Relaxed crystal structures

In4Si (R-3m), relaxed in r2SCAN:
{"group": "R-3m", "cell": {"a": 4.366, "c": 23.772}, "sites": [["In", "6c", 0, 0, 0.1306], ["In", "6c", 0, 0, 0.3877], ["Si", "3a", 0, 0, 0]]}

In4Si (P2/m), relaxed in r2SCAN:
{"group": "P2/m", "cell": {"a": 5.713, "b": 3.808, "c": 94.112, "beta": 83.49}, "sites": [["Si", "2m", 0.1063, 0, 0.0102], ["Si", "2n", 0.3557, 0.5, 0.0102], ["Si", "2m", 0.8174, 0, 0.0305], ["Si", "2n", 0.5686, 0.5, 0.0305], ["Si", "2m", 0.0332, 0, 0.0506], ["Si", "2n", 0.2769, 0.5, 0.0507], ["Si", "2m", 0.7384, 0, 0.0703], ["Si", "2n", 0.4995, 0.5, 0.0702], ["In", "2m", -0.1224, 0, 0.096], ["In", "2n", 0.3003, 0.5, 0.0968], ["In", "2m", 0.4522, 0, 0.1198], ["In", "2n", -0.0799, 0.5, 0.1222], ["In", "2m", 0.0461, 0, 0.1466], ["In", "2n", 0.5161, 0.5, 0.1473], ["In", "2m", 0.6204, 0, 0.1728], ["In", "2n", 0.1052, 0.5, 0.1736], ["In", "2m", 0.2074, 0, 0.1995], ["In", "2n", 0.6948, 0.5, 0.1997], ["In", "2m", 0.7975, 0, 0.2256], ["In", "2n", 0.2913, 0.5, 0.226], ["In", "2m", 0.3932, 0, 0.2519], ["In", "2n", 0.8848, 0.5, 0.252], ["In", "2m", -0.018, 0, 0.2778], ["In", "2n", 0.4789, 0.5, 0.2782], ["In", "2m", 0.5745, 0, 0.3041], ["In", "2n", 0.0699, 0.5, 0.3041], ["In", "2m", 0.1639, 0, 0.3301], ["In", "2n", 0.6625, 0.5, 0.3303], ["In", "2m", 0.756, 0, 0.3563], ["In", "2n", 0.2543, 0.5, 0.3564], ["In", "2m", 0.3449, 0, 0.3825], ["In", "2n", 0.843, 0.5, 0.3825], ["In", "2m", 0.9332, 0, 0.4086], ["In", "2n", 0.4326, 0.5, 0.4087], ["In", "2m", 0.5224, 0, 0.4347], ["In", "2n", 0.022, 0.5, 0.4348], ["In", "2m", 0.1142, 0, 0.4609], ["In", "2n", 0.6137, 0.5, 0.4608], ["In", "2m", 0.7043, 0, 0.4869], ["In", "2n", 0.2049, 0.5, 0.487]]}

In4Si (P-3), relaxed in r2SCAN:
{"group": "P-3", "cell": {"a": 6.646, "c": 39.227}, "sites": [["Si", "2c", 0, 0, 0.0298], ["Si", "2d", "1/3", "2/3", 0.027], ["Si", "2d", "2/3", "1/3", 0.0341], ["Si", "6g", 0.3255, -0.0111, 0.0503], ["In", "2d", "2/3", "1/3", 0.1189], ["In", "6g", 0.1457, 0.3414, 0.1162], ["In", "2c", 0, 0, 0.182], ["In", "6g", 0.4972, -0.0007, 0.187], ["In", "2d", "1/3", "2/3", 0.2563], ["In", "6g", 0.8319, 0.6711, 0.2561], ["In", "2d", "2/3", "1/3", 0.325], ["In", "6g", 0.1649, 0.3339, 0.3264], ["In", "2c", 0, 0, 0.3956], ["In", "6g", 0.4998, 0.0017, 0.3953], ["In", "2d", "1/3", "2/3", 0.4652], ["In", "6g", 0.834, 0.667, 0.4652]]}

In4Si (P-3m1), relaxed in r2SCAN:
{"group": "P-3m1", "cell": {"a": 3.822, "c": 163.706}, "sites": [["Si", "2c", 0, 0, 0.0072], ["Si", "2d", "1/3", "2/3", 0.0121], ["Si", "2d", "1/3", "2/3", 0.0264], ["Si", "2d", "2/3", "1/3", 0.0313], ["Si", "2d", "2/3", "1/3", 0.0458], ["Si", "2d", "1/3", "2/3", 0.0507], ["Si", "2d", "1/3", "2/3", 0.0651], ["Si", "2c", 0, 0, 0.0699], ["In", "2c", 0, 0, 0.0858], ["In", "2d", "2/3", "1/3", 0.0984], ["In", "2d", "1/3", "2/3", 0.1116], ["In", "2c", 0, 0, 0.1247], ["In", "2d", "2/3", "1/3", 0.1379], ["In", "2d", "1/3", "2/3", 0.1512], ["In", "2c", 0, 0, 0.1643], ["In", "2d", "2/3", "1/3", 0.1776], ["In", "2d", "1/3", "2/3", 0.1907], ["In", "2c", 0, 0, 0.2038], ["In", "2d", "2/3", "1/3", 0.217], ["In", "2d", "1/3", "2/3", 0.2302], ["In", "2c", 0, 0, 0.2433], ["In", "2d", "2/3", "1/3", 0.2565], ["In", "2d", "1/3", "2/3", 0.2697], ["In", "2c", 0, 0, 0.2828], ["In", "2d", "2/3", "1/3", 0.296], ["In", "2d", "1/3", "2/3", 0.3091], ["In", "2c", 0, 0, 0.3223], ["In", "2d", "2/3", "1/3", 0.3355], ["In", "2d", "1/3", "2/3", 0.3486], ["In", "2c", 0, 0, 0.3618], ["In", "2d", "2/3", "1/3", 0.375], ["In", "2d", "1/3", "2/3", 0.3881], ["In", "2c", 0, 0, 0.4013], ["In", "2d", "2/3", "1/3", 0.4145], ["In", "2d", "1/3", "2/3", 0.4276], ["In", "2c", 0, 0, 0.4408], ["In", "2d", "2/3", "1/3", 0.4539], ["In", "2d", "1/3", "2/3", 0.4671], ["In", "2c", 0, 0, 0.4803], ["In", "2d", "2/3", "1/3", 0.4934]]}

In4Si (P-43m), relaxed in r2SCAN:
{"group": "P-43m", "cell": {"a": 5.15}, "sites": [["Si", "1a", 0, 0, 0], ["In", "4e", 0.2924, 0.2924, 0.2924]]}

In4Si (P21/m), relaxed in r2SCAN:
{"group": "P2_1/m", "cell": {"a": 6.572, "b": 3.808, "c": 41.408, "beta": 91.69}, "sites": [["In", "2e", -0.0107, 0.25, 0.1665], ["In", "2e", 0.0574, 0.25, 0.3215], ["In", "2e", 0.1235, 0.25, 0.4789], ["In", "2e", 0.1859, 0.25, 0.6353], ["In", "2e", 0.2552, 0.25, 0.7914], ["In", "2e", 0.3446, 0.25, 0.2159], ["In", "2e", 0.4149, 0.25, 0.3741], ["In", "2e", 0.4787, 0.25, 0.5309], ["In", "2e", 0.5428, 0.25, 0.6875], ["In", "2e", 0.5885, 0.25, 0.8468], ["In", "2e", 0.6438, 0.25, 0.1111], ["In", "2e", 0.6987, 0.25, 0.2691], ["In", "2e", 0.7694, 0.25, 0.4268], ["In", "2e", 0.8309, 0.25, 0.5834], ["In", "2e", 0.8927, 0.25, 0.7404], ["In", "2e", 0.9683, 0.25, 0.8903], ["Si", "2e", 0.2448, 0.25, 0.9727], ["Si", "2e", 0.2579, 0.25, 0.0299], ["Si", "2e", 0.5973, 0.25, 0.0476], ["Si", "2e", 0.9094, 0.25, 0.9524]]}

In4Si (P21/m), relaxed in r2SCAN:
{"group": "P2_1/m", "cell": {"a": 6.581, "b": 3.808, "c": 82.28, "beta": 89.84}, "sites": [["Si", "2e", 0.2511, 0.25, 0.0142], ["Si", "2e", 0.7478, 0.75, 0.0144], ["Si", "2e", 0.5827, 0.25, 0.0244], ["Si", "2e", 0.0826, 0.75, 0.0237], ["Si", "2e", 0.584, 0.25, 0.0532], ["Si", "2e", 0.0822, 0.75, 0.0523], ["Si", "2e", 0.9189, 0.25, 0.0624], ["Si", "2e", 0.414, 0.75, 0.0623], ["In", "2e", 0.9536, 0.25, 0.0943], ["In", "2e", 0.2877, 0.25, 0.1221], ["In", "2e", 0.6354, 0.25, 0.147], ["In", "2e", 0.9795, 0.25, 0.1739], ["In", "2e", 0.3281, 0.25, 0.2002], ["In", "2e", 0.6746, 0.25, 0.2267], ["In", "2e", 0.0197, 0.25, 0.2531], ["In", "2e", 0.3647, 0.25, 0.2793], ["In", "2e", 0.7103, 0.25, 0.3057], ["In", "2e", 0.0556, 0.25, 0.3319], ["In", "2e", 0.4021, 0.25, 0.3582], ["In", "2e", 0.7475, 0.25, 0.3845], ["In", "2e", 0.0931, 0.25, 0.4107], ["In", "2e", 0.4383, 0.25, 0.437], ["In", "2e", 0.7839, 0.25, 0.4632], ["In", "2e", 0.1299, 0.25, 0.4895], ["In", "2e", 0.344, 0.75, 0.0935], ["In", "2e", 0.7134, 0.75, 0.1155], ["In", "2e", 0.0368, 0.75, 0.1434], ["In", "2e", 0.3891, 0.75, 0.169], ["In", "2e", 0.7287, 0.75, 0.1956], ["In", "2e", 0.0744, 0.75, 0.2218], ["In", "2e", 0.4182, 0.75, 0.2479], ["In", "2e", 0.7614, 0.75, 0.2743], ["In", "2e", 0.1066, 0.75, 0.3004], ["In", "2e", 0.4509, 0.75, 0.3267], ["In", "2e", 0.7969, 0.75, 0.3529], ["In", "2e", 0.1424, 0.75, 0.3792], ["In", "2e", 0.4875, 0.75, 0.4055], ["In", "2e", 0.8331, 0.75, 0.4317], ["In", "2e", 0.1782, 0.75, 0.458], ["In", "2e", 0.5241, 0.75, 0.4842]]}
